Relaxed surfaces of CaCu2Mg2 (Cmmm)

Miller indices refer to the conventional cell with roughly a = 7.8 Å, b = 12.4 Å, c = 4.1 Å. A slab's termination, or an adsorbate's site, needn't be the most stable one. Unless it was free, the lattice is the bulk crystal's, which may come from another functional.

A (010) slab (4 Ca, 8 Cu and 8 Mg atoms), relaxed in RPBE:
20
Lattice="4.1263 0 0 0 8.134 0 0 0 26.6519" pbc="T T F"
Ca 0 0 7.6
Mg 2.063 2.575 8.71
Mg 2.063 5.559 8.71
Cu 2.063 0 10.035
Cu 0 1.471 10.142
Cu 0 6.663 10.142
Cu 0 4.067 10.266
Mg 2.063 2.516 11.654
Mg 2.063 5.618 11.654
Ca 0 0 12.741
Ca 0 4.067 13.911
Mg 2.063 1.551 14.998
Mg 2.063 6.583 14.998
Cu 0 0 16.386
Cu 0 2.596 16.51
Cu 0 5.538 16.51
Cu 2.063 4.067 16.617
Mg 2.063 1.492 17.941
Mg 2.063 6.642 17.941
Ca 0 4.067 19.052

A (010) slab with H added as an adsorbate (8 Ca, 16 Cu, 1 H and 16 Mg atoms), relaxed in RPBE with the first 20 atoms held:
41
Lattice="-8.2527 0 0 -4.1263 -8.134 0 0 0 26.6519" pbc="T T F"
Ca -4.126 0 6.35
Ca 0 0 6.35
Mg -10.316 -5.559 7.46
Mg -6.189 -5.559 7.46
Mg -6.189 -2.575 7.46
Mg -2.063 -2.575 7.46
Cu -6.189 0 8.785
Cu -2.063 0 8.785
Cu -8.253 -6.663 8.892
Cu -4.126 -6.663 8.892
Cu -8.253 -1.471 8.892
Cu -4.126 -1.471 8.892
Cu -8.253 -4.067 9.016
Cu -4.126 -4.067 9.016
Mg -10.316 -5.618 10.404
Mg -6.189 -5.618 10.404
Mg -6.189 -2.516 10.404
Mg -2.063 -2.516 10.404
Ca -4.126 0 11.491
Ca 0 0 11.491
Ca -8.25 -4.068 12.649
Ca -4.129 -4.068 12.649
Mg -6.189 -1.543 13.723
Mg -10.316 -6.589 13.784
Mg -6.189 -6.576 13.794
Mg -2.063 -1.538 13.76
Cu -8.242 -8.112 15.206
Cu -4.137 -8.112 15.206
Cu -2.063 -4.044 15.201
Cu -8.256 -2.567 15.243
Cu -4.123 -2.567 15.243
Cu -8.259 -5.486 15.302
Cu -4.12 -5.486 15.302
Cu -6.189 -4.027 15.418
Mg -10.316 -6.591 16.741
Mg -6.189 -6.546 16.74
Mg -6.189 -1.454 16.661
Mg -2.063 -1.442 16.718
Ca -8.374 -3.913 17.828
Ca -4.005 -3.913 17.828
H -2.063 -2.664 18.334

A (010) slab with H added as an adsorbate (8 Ca, 16 Cu, 1 H and 16 Mg atoms), relaxed in RPBE with the first 20 atoms held:
41
Lattice="-8.2527 0 0 -4.1263 -8.134 0 0 0 26.6519" pbc="T T F"
Ca -4.126 0 6.35
Ca 0 0 6.35
Mg -10.316 -5.559 7.46
Mg -6.189 -5.559 7.46
Mg -6.189 -2.575 7.46
Mg -2.063 -2.575 7.46
Cu -6.189 0 8.785
Cu -2.063 0 8.785
Cu -8.253 -6.663 8.892
Cu -4.126 -6.663 8.892
Cu -8.253 -1.471 8.892
Cu -4.126 -1.471 8.892
Cu -8.253 -4.067 9.016
Cu -4.126 -4.067 9.016
Mg -10.316 -5.618 10.404
Mg -6.189 -5.618 10.404
Mg -6.189 -2.516 10.404
Mg -2.063 -2.516 10.404
Ca -4.126 0 11.491
Ca 0 0 11.491
Ca -8.224 -4.067 12.654
Ca -4.155 -4.067 12.654
Mg -10.316 -6.528 13.672
Mg -2.063 -1.606 13.672
Mg -6.189 -6.597 13.782
Mg -6.189 -1.537 13.782
Cu -4.126 0 15.097
Cu 0 0 15.097
Cu -8.262 -5.522 15.286
Cu -4.117 -5.522 15.286
Cu -2.063 -4.067 15.287
Cu -8.262 -2.612 15.286
Cu -4.117 -2.612 15.286
Cu -6.189 -4.067 15.428
Mg -10.316 -6.746 16.554
Mg -2.063 -1.388 16.554
Mg -6.189 -6.554 16.732
Mg -6.189 -1.58 16.732
Ca -8.422 -4.067 17.906
Ca -3.957 -4.067 17.906
H -2.063 -4.067 19.046

A (010) slab with S added as an adsorbate (8 Ca, 16 Cu, 16 Mg and 1 S atoms), relaxed in RPBE with the first 20 atoms held:
41
Lattice="-8.2527 0 0 -4.1263 -8.134 0 0 0 26.6519" pbc="T T F"
Ca -4.126 0 6.35
Ca 0 0 6.35
Mg -10.316 -5.559 7.46
Mg -6.189 -5.559 7.46
Mg -6.189 -2.575 7.46
Mg -2.063 -2.575 7.46
Cu -6.189 0 8.785
Cu -2.063 0 8.785
Cu -8.253 -6.663 8.892
Cu -4.126 -6.663 8.892
Cu -8.253 -1.471 8.892
Cu -4.126 -1.471 8.892
Cu -8.253 -4.067 9.016
Cu -4.126 -4.067 9.016
Mg -10.316 -5.618 10.404
Mg -6.189 -5.618 10.404
Mg -6.189 -2.516 10.404
Mg -2.063 -2.516 10.404
Ca -4.126 0 11.491
Ca 0 0 11.491
Ca -8.251 -4.08 12.643
Ca -4.128 -4.08 12.643
Mg -6.189 -6.593 13.733
Mg -6.189 -1.578 13.737
Mg -2.063 -1.569 13.701
Mg -10.316 -6.599 13.818
Cu -12.364 -8.129 15.168
Cu -8.267 -8.129 15.168
Cu -2.063 -4.064 15.221
Cu -8.254 -5.521 15.262
Cu -4.125 -5.521 15.262
Cu -8.261 -2.628 15.283
Cu -4.118 -2.628 15.283
Cu -6.189 -4.078 15.441
Mg -6.189 -6.62 16.648
Mg -2.063 -1.448 16.602
Mg -6.189 -1.521 16.655
Mg -10.316 -6.616 16.821
Ca -8.312 -4.105 17.931
Ca -4.067 -4.105 17.931
S -10.316 -5.479 19.003

A (010) slab with S added as an adsorbate (8 Ca, 16 Cu, 16 Mg and 1 S atoms), relaxed in RPBE with the first 20 atoms held:
41
Lattice="-8.2527 0 0 -4.1263 -8.134 0 0 0 26.6519" pbc="T T F"
Ca -4.126 0 6.35
Ca 0 0 6.35
Mg -10.316 -5.559 7.46
Mg -6.189 -5.559 7.46
Mg -6.189 -2.575 7.46
Mg -2.063 -2.575 7.46
Cu -6.189 0 8.785
Cu -2.063 0 8.785
Cu -8.253 -6.663 8.892
Cu -4.126 -6.663 8.892
Cu -8.253 -1.471 8.892
Cu -4.126 -1.471 8.892
Cu -8.253 -4.067 9.016
Cu -4.126 -4.067 9.016
Mg -10.316 -5.618 10.404
Mg -6.189 -5.618 10.404
Mg -6.189 -2.516 10.404
Mg -2.063 -2.516 10.404
Ca -4.126 0 11.491
Ca 0 0 11.491
Ca -8.279 -4.067 12.635
Ca -4.1 -4.067 12.635
Mg -6.189 -6.552 13.688
Mg -6.189 -1.582 13.688
Mg -10.316 -6.63 13.842
Mg -2.063 -1.504 13.842
Cu -2.063 -4.067 15.107
Cu -6.189 -4.067 15.202
Cu -4.126 0 15.158
Cu 0 0 15.158
Cu -8.234 -5.543 15.256
Cu -4.145 -5.543 15.256
Cu -8.234 -2.591 15.256
Cu -4.145 -2.591 15.256
Mg -6.189 -6.838 16.61
Mg -6.189 -1.297 16.61
Mg -10.316 -6.301 16.852
Mg -2.063 -1.833 16.852
Ca -7.947 -4.067 17.806
Ca -4.432 -4.067 17.806
S -2.063 -4.067 18.801
